Relaxed point defects in Cu2In2TeS3 (C2)

Each is one defect in a periodic cell, named by the atoms that it adds and removes. Nearby atoms may have rearranged, and its site needn't be the most stable one. Unless it was free, the lattice is the bulk crystal's, which may come from another functional.

One Te vacancy (Cu12In12S18Te5, charge +2), relaxed in r2SCAN:
47
Lattice="-3.8781 8.573 -5.0951 3.8781 8.573 5.0951 5.021 0 -10.1847" pbc="T T T"
Cu 2.005 8.487 -13.222
S 2.532 6.987 -11.573
S 2.539 12.742 -11.602
In 3.02 8.373 -9.531
In 3.034 14.059 -9.494
S 1.125 9.894 -8.776
Cu 5.698 11.456 -8.065
Cu -0.742 8.692 -7.993
Cu 5.812 5.922 -7.79
S 3.735 6.753 -7.761
S 3.948 1.157 -7.666
S 3.719 12.552 -7.624
Cu 1.726 5.772 -7.163
Cu 1.747 11.413 -7.144
S -0.028 7.075 -6.471
S 6.324 9.901 -6.5
S 0.007 12.824 -6.504
In -1.278 10.789 -6.02
In 4.467 8.231 -5.894
In 4.519 2.672 -5.761
In 4.469 14.086 -5.819
Te 2.51 4.432 -5.1
Te 2.514 10.024 -5.094
Te 2.512 15.905 -5.097
In 0.504 2.673 -4.432
In 0.553 14.086 -4.375
In 0.557 8.233 -4.299
In 6.296 10.787 -4.172
S 5.051 7.073 -3.721
S -1.304 9.896 -3.695
S 5.016 12.825 -3.69
Cu 3.3 5.763 -3.033
Cu 3.282 11.415 -3.045
S 1.304 12.553 -2.57
S 1.074 1.157 -2.528
Cu -0.787 5.931 -2.411
S 1.291 6.753 -2.434
Cu 5.767 8.691 -2.199
Cu -0.672 11.452 -2.133
S 3.901 9.892 -1.415
In 2.004 8.373 -0.663
In 1.988 14.06 -0.701
Te 0.002 10.139 -0.005
Te 0.001 15.822 -0.006
S 2.492 6.989 1.381
S 2.488 12.746 1.407
Cu 3.014 8.492 3.029

One Te vacancy (Cu12In12S18Te5, charge -2), loosely relaxed in r2SCAN:
47
Lattice="-3.8781 8.573 -5.0951 3.8781 8.573 5.0951 5.021 0 -10.1847" pbc="T T T"
Cu 1.83 8.531 -13.129
S 2.484 6.938 -11.569
S 2.5 12.698 -11.596
In 3.432 3.211 -9.851
In 3.016 8.304 -9.527
In 3.021 14.019 -9.481
S 1.145 9.849 -8.818
Cu -0.728 8.649 -8.014
Cu 5.781 11.358 -8.035
Cu 5.806 5.845 -7.877
S 3.792 1.236 -7.804
S 3.748 6.754 -7.701
S 3.818 12.534 -7.627
Cu 1.705 5.671 -7.208
Cu 1.845 11.361 -7.221
S -0.025 7.033 -6.489
S 6.439 9.801 -6.508
S 0.123 12.709 -6.545
In 4.466 2.545 -5.858
In 4.596 8.316 -5.842
In 4.45 14.006 -5.687
Te 2.517 4.368 -5.098
Te 2.511 9.99 -5.097
Te 2.515 15.89 -5.1
In 0.573 14.007 -4.508
In 0.558 2.545 -4.337
In 0.427 8.315 -4.349
S 5.049 7.035 -3.703
S -1.416 9.802 -3.688
S 4.904 12.709 -3.65
Cu 3.312 5.672 -2.982
Cu 3.179 11.361 -2.975
S 1.205 12.533 -2.568
S 1.278 6.748 -2.492
S 1.234 1.238 -2.389
Cu -0.782 5.84 -2.309
Cu 5.75 8.653 -2.181
Cu -0.756 11.357 -2.159
S 3.873 9.85 -1.376
In 2.005 8.302 -0.666
In 2 14.019 -0.713
In 1.592 3.218 -0.344
Te 0.002 10.085 -0.005
Te 0.002 15.781 -0.006
S 2.539 6.939 1.377
S 2.524 12.699 1.403
Cu 3.197 8.534 2.933

One Te vacancy (Cu12In12S18Te5, charge -1, atomic moments summing to 0.7 μB), relaxed in r2SCAN:
47
Lattice="-3.8781 8.573 -5.0951 3.8781 8.573 5.0951 5.021 0 -10.1847" pbc="T T T"
Cu 1.867 8.557 -13.146
S 2.503 6.958 -11.568
S 2.511 12.709 -11.607
In 3.519 2.991 -9.724
In 3.02 8.322 -9.509
In 3.022 14.027 -9.489
S 1.135 9.859 -8.797
Cu -0.709 8.615 -8.028
Cu 5.739 11.395 -8.039
Cu 5.801 5.868 -7.856
S 3.791 1.189 -7.741
S 3.752 6.783 -7.67
S 3.738 12.531 -7.62
Cu 1.719 5.656 -7.217
Cu 1.737 11.4 -7.17
S -0.011 7.017 -6.497
S 6.43 9.872 -6.481
S -0.058 12.687 -6.475
In 4.483 2.57 -5.823
In 4.584 8.34 -5.811
In 4.479 14.006 -5.723
Te 2.513 4.37 -5.096
Te 2.513 10.026 -5.097
Te 2.513 15.853 -5.098
In 0.545 14.007 -4.471
In 0.542 2.57 -4.37
In 0.44 8.341 -4.384
S 5.035 7.019 -3.696
S -1.407 9.871 -3.713
S 5.083 12.688 -3.718
Cu 3.303 5.658 -2.974
Cu 3.289 11.4 -3.025
S 1.287 12.53 -2.575
S 1.231 1.189 -2.451
S 1.274 6.784 -2.525
Cu -0.779 5.874 -2.349
Cu 5.73 8.616 -2.165
Cu -0.713 11.395 -2.156
S 3.886 9.861 -1.396
In 2.002 8.323 -0.684
In 2 14.027 -0.705
In 1.505 2.991 -0.47
Te 0.001 10.095 -0.006
Te 0.002 15.787 -0.003
S 2.521 6.959 1.375
S 2.514 12.709 1.41
Cu 3.157 8.556 2.957

One Cu vacancy (Cu11In12S18Te6, charge -1), loosely relaxed in r2SCAN:
47
Lattice="-3.8781 8.573 -5.0951 3.8781 8.573 5.0951 5.021 0 -10.1847" pbc="T T T"
S 2.495 6.954 -11.556
S 2.52 12.733 -11.582
Te 4.992 10.089 -10.188
Te 5.07 15.903 -10.015
In 3.019 2.634 -9.486
In 2.994 8.284 -9.536
In 3.078 14.091 -9.534
S 1.144 9.873 -8.812
Cu 5.741 5.706 -8.065
Cu -0.644 8.57 -8.075
Cu 5.744 11.426 -8.078
S 3.716 1.126 -7.68
S 3.761 12.562 -7.66
S 3.765 6.849 -7.633
Cu 1.786 5.706 -7.211
Cu 1.788 11.418 -7.225
S 0.009 7.024 -6.489
S 6.403 9.884 -6.492
S 0.012 12.744 -6.505
In 4.505 2.581 -5.841
In 4.527 8.349 -5.789
In 4.513 14.043 -5.787
Te 2.517 4.372 -5.101
Te 2.533 10.117 -5.103
Te 2.505 15.814 -5.101
In 0.499 2.622 -4.415
In 0.507 8.371 -4.41
In 0.518 14.046 -4.406
S 5.022 7.011 -3.718
S -1.326 9.913 -3.739
S 5.004 12.734 -3.695
Cu 3.234 5.714 -2.993
Cu 3.225 11.421 -2.967
S 1.242 1.123 -2.555
S 1.252 6.843 -2.56
S 1.267 12.585 -2.524
Cu -0.747 5.695 -2.095
Cu 5.655 8.579 -2.129
Cu -0.703 11.427 -2.149
S 3.851 9.856 -1.393
In 2.031 2.607 -0.695
In 1.977 8.313 -0.668
In 1.946 14.124 -0.67
Te 0.03 4.378 -0.007
S 2.522 7.009 1.429
S 2.509 12.74 1.384
Cu 3.178 8.495 3.079

One In vacancy (Cu12In11S18Te6, charge -3), loosely relaxed in r2SCAN:
47
Lattice="-3.8781 8.573 -5.0951 3.8781 8.573 5.0951 5.021 0 -10.1847" pbc="T T T"
Cu 1.784 8.641 -13.104
S 2.523 7.052 -11.553
S 2.478 12.755 -11.64
Te 5.003 4.388 -10.183
Te 4.979 10.102 -10.198
Te 5.025 15.827 -10.136
In 2.979 13.984 -9.63
In 3.058 2.553 -9.373
In 2.853 8.455 -9.422
S 1.038 9.902 -8.783
Cu 5.749 5.748 -8.057
Cu 5.735 11.429 -8.083
Cu -0.639 8.573 -8.02
S 3.75 6.877 -7.661
S 3.747 12.579 -7.651
S 3.743 1.184 -7.545
Cu 1.767 11.384 -7.236
Cu 1.821 5.623 -7.056
S 0.004 6.983 -6.467
S 6.366 9.901 -6.462
S -0.02 12.742 -6.505
In 4.514 8.311 -5.78
In 4.523 14.066 -5.793
Te 2.803 4.154 -5.214
Te 2.522 10.105 -5.078
Te 2.498 15.829 -5.099
In 0.686 2.736 -4.455
In 0.505 8.334 -4.408
In 0.502 14.05 -4.416
S 5.013 6.989 -3.711
S -1.371 9.884 -3.693
S 5.046 12.762 -3.697
Cu 3.184 5.6 -3.15
Cu 3.278 11.433 -2.974
S 1.283 6.835 -2.559
S 1.221 1.139 -2.542
S 1.283 12.566 -2.545
Cu 5.703 8.579 -2.186
Cu -0.721 5.715 -2.113
Cu -0.763 11.513 -2.12
S 3.885 9.879 -1.381
In 1.982 2.625 -0.69
In 1.988 8.38 -0.695
In 1.979 14.055 -0.655
S 2.515 7.053 1.383
S 2.535 12.713 1.396
Cu 3.13 8.573 3.019

One In vacancy (Cu12In11S18Te6, charge -2, atomic moments summing to 0.8 μB), loosely relaxed in r2SCAN:
47
Lattice="-3.8781 8.573 -5.0951 3.8781 8.573 5.0951 5.021 0 -10.1847" pbc="T T T"
Cu 1.765 8.645 -13.087
S 2.513 7.046 -11.563
Te 4.992 4.397 -10.173
Te 4.99 10.094 -10.199
Te 5.019 15.841 -10.126
In 2.988 13.985 -9.622
In 3.039 2.564 -9.386
In 2.857 8.462 -9.444
S 1.041 9.925 -8.814
Cu 5.753 11.432 -8.092
Cu 5.757 5.748 -8.042
Cu -0.573 8.569 -7.999
S 3.757 6.896 -7.669
S 3.757 12.563 -7.661
S 3.735 1.219 -7.52
Cu 1.762 11.377 -7.244
Cu 1.843 5.63 -7.078
S 6.323 4.176 -6.531
S 0.022 6.953 -6.457
S 6.375 9.898 -6.466
S -0.009 12.734 -6.489
In 4.51 8.327 -5.778
In 4.506 14.057 -5.802
Te 2.815 4.176 -5.225
Te 2.506 10.109 -5.081
Te 2.513 15.833 -5.081
In 0.693 2.686 -4.464
In 0.493 8.346 -4.412
In 0.513 14.072 -4.415
S 5.019 6.995 -3.704
S -1.39 9.894 -3.688
S 5.016 12.755 -3.697
Cu 3.201 5.608 -3.128
Cu 3.235 11.435 -2.973
S 1.28 6.811 -2.588
S 1.254 1.118 -2.542
S 1.246 12.577 -2.535
Cu 5.718 8.59 -2.179
Cu -0.728 5.718 -2.112
Cu -0.789 11.499 -2.099
S 3.878 9.87 -1.404
In 1.968 2.633 -0.693
In 1.985 8.357 -0.709
In 1.976 14.047 -0.642
S 2.512 7.054 1.382
S 2.57 12.701 1.395
Cu 3.141 8.574 3.011

One interstitial S atom (Cu12In12S19Te6, charge -2), loosely relaxed in r2SCAN:
49
Lattice="-3.8781 8.573 -5.0951 3.8781 8.573 5.0951 5.021 0 -10.1847" pbc="T T T"
Cu 1.786 8.762 -13.423
S 2.583 7.25 -11.982
S 2.543 12.667 -11.529
Te 4.906 15.825 -10.274
In 3.086 8.19 -9.507
In 2.976 14.046 -9.459
In 2.971 2.912 -9.388
S 2.347 5.968 -8.971
S 1.215 9.869 -8.785
Cu -0.604 8.564 -8.137
Cu 5.765 11.428 -8.08
Cu 5.992 5.721 -8.006
S 3.752 1.241 -7.672
S 3.843 12.609 -7.609
S 4.407 7.183 -7.387
Cu 1.071 5.179 -7.325
Cu 1.902 11.421 -7.216
S 0.1 12.759 -6.58
S -0.213 6.905 -6.543
S 6.609 10.098 -6.419
In 4.782 14.149 -5.802
In 4.511 2.609 -5.735
In 4.779 8.607 -5.556
Te 2.504 4.468 -5.257
Te 2.382 9.951 -5.127
Te 2.645 15.807 -5.141
In 0.561 2.678 -4.455
In 0.417 8.188 -4.481
In 0.687 14.031 -4.488
S -1.353 9.91 -3.835
S 4.516 12.124 -3.821
S 5.061 7.045 -3.581
Cu 3.262 5.71 -3.055
Cu 2.832 11.018 -2.799
S 1.345 1.197 -2.592
S 1.305 6.815 -2.571
S 1.121 12.498 -2.552
Cu -0.74 5.78 -2.18
Cu 5.735 8.615 -2.056
Cu -0.796 11.297 -2.108
S 3.867 9.74 -1.284
In 2.03 2.748 -0.749
In 1.826 13.981 -0.676
In 1.975 8.23 -0.625
Te 0.084 4.524 0.023
Te 0.017 10.054 0.011
S 2.723 6.994 1.402
S 2.53 12.737 1.382
Cu 3.236 8.673 2.924

One interstitial S atom (Cu12In12S19Te6, charge -1, atomic moments summing to 0.8 μB), loosely relaxed in r2SCAN:
49
Lattice="-3.8781 8.573 -5.0951 3.8781 8.573 5.0951 5.021 0 -10.1847" pbc="T T T"
Cu 1.825 8.759 -13.359
S 2.649 7.26 -11.921
S 2.537 12.676 -11.548
Te 4.936 15.848 -10.23
In 3.066 8.196 -9.464
In 2.986 14.049 -9.49
In 2.986 2.865 -9.411
S 2.27 5.869 -9.029
S 1.206 9.869 -8.779
Cu -0.611 8.572 -8.129
Cu 5.777 11.429 -8.092
Cu 5.966 5.708 -8.034
S 3.76 1.224 -7.668
S 3.842 12.603 -7.635
S 4.324 7.132 -7.439
Cu 1.042 5.204 -7.331
Cu 1.895 11.43 -7.224
S 0.096 12.761 -6.583
S -0.176 6.965 -6.508
S 6.586 10.073 -6.437
In 4.735 14.206 -5.913
In 4.516 2.613 -5.743
In 4.769 8.564 -5.613
Te 2.495 4.46 -5.247
Te 2.431 9.987 -5.132
Te 2.624 15.812 -5.131
In 0.667 14.031 -4.487
In 0.551 2.663 -4.438
In 0.461 8.235 -4.43
S -1.327 9.925 -3.819
S 4.507 12.153 -3.793
S 5.063 7.051 -3.614
Cu 3.271 5.719 -3.057
Cu 2.838 11.034 -2.799
S 1.332 1.181 -2.586
S 1.318 6.821 -2.563
S 1.13 12.524 -2.536
Cu -0.709 5.755 -2.164
Cu 5.733 8.597 -2.063
Cu -0.777 11.311 -2.094
S 3.869 9.736 -1.283
In 2.042 2.728 -0.756
In 1.849 14.011 -0.66
In 1.966 8.238 -0.607
Te 0.087 4.489 0.013
Te 0.012 10.057 0.017
S 2.704 6.987 1.409
S 2.534 12.742 1.385
Cu 3.23 8.651 2.94

One interstitial Te atom (Cu12In12S18Te7, charge -2), loosely relaxed in r2SCAN:
49
Lattice="-3.8781 8.573 -5.0951 3.8781 8.573 5.0951 5.021 0 -10.1847" pbc="T T T"
Cu 1.841 8.722 -13.334
S 2.648 7.087 -11.965
Te 4.733 9.895 -10.164
In 2.828 2.843 -9.714
In 2.577 7.938 -9.58
In 2.977 14.121 -9.619
Te 0.329 5.824 -9.148
S 1.053 9.857 -8.823
Cu 5.633 11.34 -8.23
Cu 5.636 5.704 -8.057
Cu -0.736 8.716 -7.909
S 3.595 12.543 -7.892
S 3.779 1.247 -7.83
S 1.342 3.751 -7.848
S 3.705 6.815 -7.58
Cu 1.752 11.355 -7.26
Cu 1.836 5.775 -6.719
S 6.407 9.789 -6.639
S 6.299 4.152 -6.524
S 0.141 12.811 -6.436
S 0.007 7.217 -6.251
In 5.442 13.36 -6.339
In 4.491 8.412 -5.882
In 4.42 2.602 -5.84
Te 2.268 16.219 -5.163
Te 2.598 10.259 -5.065
Te 2.585 4.348 -4.727
In 0.524 2.534 -4.431
In 0.597 14.185 -4.382
In 0.575 8.559 -4.242
S 5.035 7.127 -3.785
S -1.36 10.035 -3.692
Cu 3.389 5.865 -2.814
Cu 3.124 11.422 -2.765
S 1.354 6.905 -2.554
S 1.189 12.613 -2.49
S 1.176 1.224 -2.404
Cu -0.593 5.697 -2.262
Cu 5.662 8.761 -2.315
Cu -0.74 11.472 -2.002
S 3.706 9.751 -1.316
In 2.083 2.78 -0.673
In 2.072 14.091 -0.669
In 1.821 8.285 -0.531
Te 0.071 4.473 -0.064
Te 0.014 15.818 -0.056
S 2.504 12.65 1.327
S 2.453 6.93 1.454
Cu 3.141 8.498 2.934

One interstitial Te atom (Cu12In12S18Te7, charge -1, atomic moments summing to 0.7 μB), loosely relaxed in r2SCAN:
49
Lattice="-3.8781 8.573 -5.0951 3.8781 8.573 5.0951 5.021 0 -10.1847" pbc="T T T"
Cu 1.885 8.723 -13.384
S 2.721 7.167 -11.975
S 2.435 12.716 -11.626
Te 4.77 9.955 -10.13
In 2.951 2.677 -9.563
In 2.634 8.008 -9.573
In 2.969 14.116 -9.625
Te 0.388 5.826 -9.237
S 1.042 9.853 -8.781
Cu 5.601 11.424 -8.167
Cu 5.645 5.697 -8.054
Cu -0.764 8.65 -7.959
S 1.401 3.678 -7.925
S 3.547 12.578 -7.839
S 3.822 1.148 -7.717
S 3.724 6.837 -7.584
Cu 1.708 11.363 -7.209
Cu 1.867 5.745 -6.8
S 6.361 9.88 -6.566
S 0.081 12.823 -6.422
In 5.488 13.482 -6.436
S 0.008 7.155 -6.301
In 4.453 8.42 -5.852
In 4.444 2.611 -5.787
Te 2.292 16.153 -5.176
Te 2.559 10.246 -5.052
Te 2.571 4.367 -4.76
In 0.527 2.539 -4.444
In 0.563 14.178 -4.357
In 0.539 8.517 -4.277
S 5.028 7.119 -3.784
S -1.351 10.056 -3.712
Cu 3.374 5.864 -2.829
Cu 3.16 11.39 -2.797
S 1.346 6.9 -2.554
S 1.232 12.606 -2.496
S 1.167 1.206 -2.427
Cu -0.592 5.687 -2.268
Cu 5.649 8.731 -2.301
Cu -0.713 11.477 -2.009
S 3.724 9.737 -1.317
In 2.029 2.776 -0.694
In 2.037 14.098 -0.667
In 1.814 8.298 -0.547
Te -0.01 15.826 -0.075
Te -0.026 4.461 -0.044
S 2.502 12.656 1.323
S 2.428 6.961 1.464
Cu 3.081 8.566 2.946

One interstitial Cu atom (Cu13In12S18Te6, charge +1), relaxed in r2SCAN:
49
Lattice="-3.8781 8.573 -5.0951 3.8781 8.573 5.0951 5.021 0 -10.1847" pbc="T T T"
Cu 1.879 8.578 -13.165
S 2.556 7.046 -11.605
S 2.509 12.748 -11.59
Te 5.031 4.377 -10.169
Te 4.97 15.862 -10.166
In 3.085 2.557 -9.522
In 3.039 8.368 -9.506
In 2.987 14.066 -9.507
S 1.11 9.837 -8.792
Cu 5.722 5.721 -8.066
Cu -0.674 8.483 -8.103
Cu 5.74 11.421 -8.06
S 3.741 12.533 -7.688
S 3.783 1.125 -7.609
S 3.747 6.858 -7.645
Cu 1.749 5.726 -7.215
Cu 1.767 11.391 -7.235
S 6.38 9.854 -6.506
S -0.013 12.705 -6.529
S -0.03 7.02 -6.426
In 4.579 14.049 -5.917
In 4.508 2.64 -5.757
In 4.482 8.345 -5.777
Te 2.496 15.766 -5.164
Te 2.506 4.407 -5.102
Te 2.514 10.149 -5.087
In 0.407 14.035 -4.454
In 0.536 2.619 -4.415
In 0.54 8.396 -4.341
S 5.084 12.771 -3.774
S 4.996 7.033 -3.687
S -1.376 9.899 -3.7
Cu 3.124 14.128 -3.162
Cu 3.226 5.71 -2.976
Cu 3.279 11.502 -2.994
S 1.254 1.098 -2.572
S 1.261 6.843 -2.535
S 1.294 12.635 -2.508
Cu 5.642 8.661 -2.213
Cu -0.695 5.705 -2.084
Cu -0.762 11.422 -2.11
S 3.884 9.901 -1.414
In 1.981 2.602 -0.718
In 1.997 8.361 -0.696
In 1.931 14.074 -0.5
Te 0.013 10.136 -0.011
S 2.482 7.032 1.393
S 2.532 12.702 1.472
Cu 3.151 8.569 2.962

One interstitial In atom (Cu12In13S18Te6, charge +3), loosely relaxed in r2SCAN:
49
Lattice="-3.8781 8.573 -5.0951 3.8781 8.573 5.0951 5.021 0 -10.1847" pbc="T T T"
Cu 1.924 8.688 -13.077
S 2.542 7.024 -11.614
S 2.533 12.752 -11.576
Te 5.019 4.414 -10.104
Te 5.113 15.779 -10.034
In 3.015 2.636 -9.478
In 3.098 8.356 -9.548
In 2.949 14.033 -9.487
S 1.163 9.819 -8.85
Cu -0.57 8.539 -8.139
Cu 5.717 5.73 -8.005
Cu 5.703 11.353 -8.005
S 3.766 1.128 -7.641
S 3.769 6.902 -7.641
S 3.766 12.568 -7.64
Cu 1.82 5.733 -7.278
Cu 1.83 11.351 -7.275
S 0.016 6.969 -6.426
S 6.368 9.82 -6.432
In 4.516 2.636 -5.803
In 4.585 14.032 -5.793
In 4.432 8.357 -5.733
Te 2.423 15.778 -5.253
Te 2.511 4.414 -5.178
Te 2.492 10.188 -5.072
In 0.34 13.875 -4.841
In 0.588 2.606 -4.49
In 0.541 8.424 -4.365
S 4.992 7.025 -3.667
S 5 12.754 -3.705
S -1.326 9.956 -3.628
S -1.269 3.974 -3.411
Cu 3.176 5.714 -3.067
Cu 3.132 11.586 -2.974
S 1.257 6.866 -2.55
S 1.255 12.864 -2.551
In 1.252 15.578 -2.553
S 1.256 1.168 -2.549
Cu 5.607 8.692 -2.204
Cu -0.619 11.585 -2.122
Cu -0.662 5.714 -2.033
S 3.78 3.973 -1.69
S 3.835 9.957 -1.468
In 1.973 8.42 -0.733
In 1.924 2.606 -0.607
In 2.18 13.878 -0.263
Te 0.021 10.189 -0.024
S 2.501 6.964 1.326
Cu 3.078 8.54 3.044

One interstitial In atom (Cu12In13S18Te6, charge +1), relaxed in r2SCAN:
49
Lattice="-3.8781 8.573 -5.0951 3.8781 8.573 5.0951 5.021 0 -10.1847" pbc="T T T"
Cu 1.85 8.585 -13.169
S 2.569 7.008 -11.669
S 2.601 12.739 -11.559
Te 5.008 10.04 -10.164
Te 4.845 15.848 -10.134
In 3.118 2.508 -9.615
In 3.012 8.237 -9.505
In 2.896 14.057 -9.443
S 1.163 10.146 -8.98
Cu -0.848 9.276 -8.701
Cu 6.084 5.614 -8.14
Cu 5.693 11.349 -8.065
In 0.819 7.185 -7.961
S 4.2 6.774 -7.723
S 3.753 12.527 -7.666
S 3.76 1.146 -7.64
Cu 2.533 5.226 -7.59
Cu 1.749 11.503 -7.255
S 6.363 9.797 -6.537
S -0.015 12.728 -6.501
S -0.698 7.297 -6.031
In 4.435 2.838 -5.945
In 4.625 14.014 -5.902
In 4.508 8.262 -5.769
Te 2.467 10.048 -5.208
Te 2.399 4.555 -5.144
Te 2.564 15.765 -5.149
In 0.431 2.721 -4.508
In 0.592 13.969 -4.417
In 0.475 8.437 -4.163
S 5.074 12.59 -3.838
S 4.943 7.036 -3.62
S -1.427 9.96 -3.613
Cu 3.256 11.321 -3.079
Cu 3.203 5.711 -2.935
S 1.133 1.234 -2.625
S 1.251 6.823 -2.476
S 1.325 12.495 -2.549
Cu -0.702 5.667 -2.106
Cu 5.668 8.619 -2.131
Cu -0.654 11.417 -2.05
S 3.876 9.867 -1.422
In 2.019 2.58 -0.693
In 2.032 8.32 -0.647
In 1.657 13.909 -0.532
Te 0.046 4.363 -0.008
S 2.697 7.001 1.357
S 2.431 12.693 1.477
Cu 3.155 8.54 2.972

One interstitial In atom (Cu12In13S18Te6, charge +2, atomic moments summing to 0.7 μB), relaxed in r2SCAN:
49
Lattice="-3.8781 8.573 -5.0951 3.8781 8.573 5.0951 5.021 0 -10.1847" pbc="T T T"
Cu 1.916 8.676 -13.097
S 2.536 7.03 -11.61
S 2.531 12.771 -11.566
Te 5.047 4.437 -10.051
In 3.108 8.368 -9.558
In 3.024 2.657 -9.474
In 2.97 14.048 -9.48
S 1.168 9.818 -8.884
Cu -0.585 8.563 -8.145
Cu 5.757 5.795 -7.97
Cu 5.716 11.352 -7.971
S 3.767 1.133 -7.641
S 3.767 6.918 -7.641
S 3.766 12.555 -7.642
Cu 1.778 5.794 -7.312
Cu 1.818 11.349 -7.315
S -0.02 6.992 -6.443
S 6.364 9.821 -6.399
In 4.509 2.657 -5.808
In 4.562 14.047 -5.804
In 4.425 8.369 -5.725
Te 2.486 4.436 -5.232
Te 2.406 15.751 -5.234
Te 2.472 10.205 -5.079
In 0.33 13.724 -4.869
In 0.585 2.624 -4.457
In 0.511 8.414 -4.391
S 4.996 7.031 -3.673
S 5.003 12.77 -3.717
S -1.342 9.962 -3.646
S -1.227 3.938 -3.265
Cu 3.155 5.745 -3.116
Cu 3.155 11.584 -2.963
In 1.253 15.509 -2.551
S 1.255 1.15 -2.55
S 1.257 6.891 -2.549
S 1.258 12.844 -2.545
Cu 5.62 8.675 -2.184
Cu -0.641 11.584 -2.133
Cu -0.642 5.746 -1.982
S 3.739 3.934 -1.837
S 3.855 9.96 -1.452
In 2 8.414 -0.707
In 1.926 2.623 -0.642
In 2.182 13.731 -0.23
Te 0.04 10.202 -0.019
Te 0.107 15.752 0.138
S 2.533 6.994 1.347
Cu 3.095 8.564 3.052

Te in place of one Cu atom (Cu11In12S18Te7, charge +1), loosely relaxed in r2SCAN:
48
Lattice="-3.8781 8.573 -5.0951 3.8781 8.573 5.0951 5.021 0 -10.1847" pbc="T T T"
Te 1.855 9.115 -12.701
S 2.565 12.771 -11.602
S 2.585 6.854 -11.388
Te 5.036 4.349 -10.143
In 2.943 2.624 -9.666
In 3.051 14.057 -9.518
In 3.034 8.377 -9.345
S 1.131 9.863 -8.666
Cu 5.743 11.403 -8.155
Cu 5.744 5.717 -8.05
Cu -0.656 8.565 -8.038
S 3.789 12.543 -7.678
S 3.246 1.229 -7.612
S 3.779 6.803 -7.599
Cu 1.801 5.672 -7.193
Cu 1.829 11.447 -7.174
S 6.384 9.836 -6.602
S 0.033 6.999 -6.511
S 0.051 12.769 -6.512
In 4.547 8.315 -5.782
In 4.391 13.992 -5.765
In 4.64 2.573 -5.719
Te 2.555 4.312 -5.127
Te 2.585 10.105 -5.095
Te 2.499 15.845 -5.084
In 0.519 2.592 -4.455
In 0.647 8.285 -4.47
In 0.501 14.063 -4.396
S -1.013 10.141 -3.784
S 4.97 6.918 -3.75
S 5.029 12.743 -3.707
Cu 3.186 5.636 -3.02
Cu 3.293 11.408 -3.007
S 1.245 1.113 -2.57
S 1.236 6.789 -2.575
S 1.399 12.623 -2.567
Cu -0.7 5.619 -2.084
Cu 5.385 8.397 -2.102
Cu -0.576 11.657 -2.088
S 3.774 9.845 -1.403
In 2.036 2.677 -0.82
In 1.916 8.299 -0.707
In 2.021 14.077 -0.658
Te -0.037 10.097 -0.063
Te -0.028 15.783 -0.131
S 2.475 7.002 1.355
S 2.523 12.701 1.386
Cu 3.143 8.546 2.888

Te in place of one In atom (Cu12In11S18Te7, charge +1), relaxed in r2SCAN:
48
Lattice="-3.8781 8.573 -5.0951 3.8781 8.573 5.0951 5.021 0 -10.1847" pbc="T T T"
Cu 1.794 8.64 -13.116
S 2.502 7.044 -11.581
Te 0.962 10.931 -11.003
Te 5.012 4.407 -10.176
Te 4.978 10.128 -10.213
In 2.972 2.667 -9.592
In 3.012 8.335 -9.462
In 3.055 14.123 -9.46
S 1.085 9.791 -8.593
Cu 5.75 5.838 -8.133
Cu 5.765 11.434 -8.111
Cu -0.676 8.476 -7.956
S 3.579 1.05 -7.776
S 3.757 6.853 -7.619
S 3.778 12.565 -7.647
Cu 1.828 5.633 -7.165
Cu 1.799 11.43 -7.193
S 6.497 4.396 -6.562
S 6.376 9.866 -6.536
S -0.003 12.739 -6.47
S 0.048 6.926 -6.426
In 4.495 8.36 -5.772
In 4.487 14.081 -5.785
Te 2.708 4.253 -5.152
Te 2.492 10.118 -5.073
Te 2.507 15.851 -5.077
In 0.573 2.592 -4.41
In 0.49 8.348 -4.394
In 0.511 14.082 -4.404
S 4.975 6.996 -3.708
S -1.395 9.896 -3.668
S 4.994 12.746 -3.708
Cu 3.198 5.646 -3.018
Cu 3.227 11.445 -2.977
S 1.264 6.804 -2.583
S 1.267 1.124 -2.511
S 1.26 12.586 -2.549
Cu -0.735 5.721 -2.105
Cu 5.552 8.526 -2.115
Cu -0.744 11.527 -2.12
S 3.847 9.899 -1.399
In 1.99 2.64 -0.663
In 1.962 8.352 -0.726
In 1.988 14.03 -0.651
Te 0.038 15.854 0.008
S 2.527 7.079 1.359
S 2.579 12.716 1.403
Cu 3.16 8.575 2.978

Cu in place of one S atom (Cu13In12S17Te6, charge +1), loosely relaxed in r2SCAN:
48
Lattice="-3.8781 8.573 -5.0951 3.8781 8.573 5.0951 5.021 0 -10.1847" pbc="T T T"
Cu 2.317 8.491 -13.08
S 2.504 12.713 -11.662
S 2.589 6.96 -11.498
Te 4.888 4.258 -10.111
Te 4.899 15.963 -10.015
In 2.967 13.975 -9.555
In 3.046 8.387 -9.449
In 2.963 2.346 -9.217
S 1.155 9.913 -8.859
Cu 5.762 5.706 -8.146
Cu -0.608 8.622 -8.134
Cu 5.758 11.43 -8.097
Cu 3.798 0.348 -7.718
S 3.767 6.828 -7.66
S 3.747 12.545 -7.666
Cu 1.764 5.719 -7.168
Cu 1.728 11.43 -7.249
S -0.019 7.056 -6.524
S 6.354 9.922 -6.484
S -0.022 12.769 -6.504
In 4.54 2.322 -6.133
In 4.475 8.391 -5.87
In 4.538 13.975 -5.782
Te 2.604 15.938 -5.273
Te 2.634 4.251 -5.214
Te 2.49 10.145 -5.119
In 0.535 14.172 -4.491
In 0.544 2.664 -4.433
In 0.571 8.324 -4.429
S 4.95 6.984 -3.816
S -1.259 9.962 -3.721
S 5.016 12.735 -3.662
Cu 3.214 5.639 -3.082
Cu 3.165 11.54 -3.023
S 1.244 1.124 -2.572
S 1.255 6.777 -2.573
S 1.258 12.738 -2.561
Cu 5.292 8.49 -2.203
Cu -0.688 5.633 -2.071
Cu -0.653 11.548 -2.125
S 3.779 9.947 -1.435
In 1.946 2.667 -0.721
In 1.944 8.318 -0.711
In 1.955 14.187 -0.631
Te 0.009 10.133 -0.043
S 2.517 7.055 1.395
S 2.507 12.757 1.363
Cu 3.106 8.622 3.005
